Crystal record: V8Pd (I4/mmm)

V8Pd was derived from Nb8Pd (I4/mmm; itself a constructed crystal) by replacing Nb by V.

Structure relaxed by r2SCAN in the program VASP. Relaxed separately: PBEsol (VASP), the machine-learned potential MACE-MPA-0 and BEEF-vdW (VASP).

Computing times, on virtual CPUs of a shared Intel Xeon server
Method | k-points | One run
r2SCAN (VASP) | 10×10×10 | not given
r2SCAN (GPAW) | 10×10×10 | 26 min on 8 CPUs
PBEsol (VASP) | 10×10×10 | not given
BEEF-vdW (VASP) | 10×10×10 | not given
rSCAN (VASP) | 10×10×10 | not given
MACE-MPA-0 | n/a | under 1 s on 1 CPU
One run is the wall time to compute the 9-atom cell from scratch, at fixed geometry with those k-points, plus any analysis of its bands, orbitals and charges, which differs between methods.

BEEF-vdW is a GGA with nonlocal correlation for dispersion forces, fitted with surface chemistry in mind. The density of states is a broadened average over interpolated bands, and can be 20% or more from the value at the Fermi level itself.

The crystal is tetragonal (I4/mmm). Its primitive cell in extended XYZ format, in Å:
9
Lattice="0 0 -3.0503 4.4495 -4.4495 -1.5252 -4.4495 -4.4495 1.5252" pbc="T T T"
V -1.529 -1.529 -1.525
V -2.921 -2.921 0
V 1.529 -1.529 -1.525
V 2.921 -2.921 -3.05
V -1.477 -4.45 -1.525
V 1.477 -4.45 -1.525
V 0 -5.926 0
V 0 -2.973 0
Pd 0 0 0

At 0 K, MACE-MPA-0 finds no imaginary vibration in a supercell of 18 atoms.

Method | Formation energy (eV/atom) | Volume per atom (Å³) | Bulk modulus (GPa) | Density of states within 0.4 eV of E_F (states/eV per atom)
r2SCAN | −0.106 | 13.42 | n/a | 1.09
PBEsol | −0.103 | 13.09 | n/a | 1.11
MACE-MPA-0 | −0.068 | 13.49 | 187 | n/a
BEEF-vdW | −0.081 | 13.66 | n/a | 1.20

It has no band gap in r2SCAN, and the states at the Fermi level are mainly V d.